Relaxed surfaces of Zr3Ti3BBi2 (P-62m)

Miller indices refer to the conventional cell with roughly a = 7.5 Å, c = 3.6 Å. A slab's termination, or an adsorbate's site, needn't be the most stable one. Unless it was free, the lattice is the bulk crystal's, which may come from another functional.

A (10-12) slab (6 B, 12 Bi, 18 Ti and 18 Zr atoms), relaxed in r2SCAN:
54
Lattice="7.2923 0 0 0 13.189 0 0 0 25.4322" pbc="T T F"
Bi 7.249 8.692 7.322
Zr 1.123 1.809 7.813
Ti 2.793 8.034 8.177
Zr 5.116 13.04 8.3
Bi 7.276 4.501 8.409
Ti 5.2 6.741 8.416
B 0.066 0.003 8.723
Zr 1.118 11.056 8.844
Ti 2.85 5.418 8.853
Bi 3.744 2.522 8.987
Zr 5.043 9.433 9.31
Ti 6.498 1.888 9.809
Zr 0.774 7.121 9.962
B 3.648 7.188 10.113
Ti 1.627 0.602 10.278
Bi 3.577 11.702 10.462
Zr 5.071 4.824 10.641
Ti 6.481 12.446 10.702
Zr 1.403 3.417 11.042
Bi 0.027 9.689 11.214
Ti 2.856 8.987 11.41
Zr 4.497 1.138 11.782
Ti 5.23 7.671 11.819
B 0.003 1.142 11.924
Ti 2.856 6.365 12.181
Bi 0.002 5.645 12.434
Zr 1.376 11.976 12.561
Zr 5.022 10.54 12.871
Bi 3.648 3.683 12.999
Ti 6.502 2.962 13.251
B 3.649 8.186 13.508
Ti 1.584 1.657 13.614
Zr 0.851 8.189 13.651
Ti 6.502 0.341 14.022
Bi 3.673 12.827 14.219
Zr 5.049 5.91 14.391
Ti 2.835 10.071 14.731
Zr 1.425 4.503 14.791
Bi 7.223 10.814 14.97
Ti 5.273 8.725 15.154
B 0.002 2.14 15.32
Zr 4.42 2.207 15.47
Ti 2.852 7.44 15.624
Zr 1.396 13.083 16.122
Bi 0.098 6.806 16.445
Ti 6.496 3.91 16.579
Zr 4.764 11.46 16.588
B 3.713 9.325 16.709
Ti 1.554 2.587 17.017
Bi 3.629 4.827 17.023
Zr 1.47 9.477 17.133
Ti 6.439 1.293 17.256
Zr 4.77 7.518 17.619
Bi 3.603 0.635 18.111
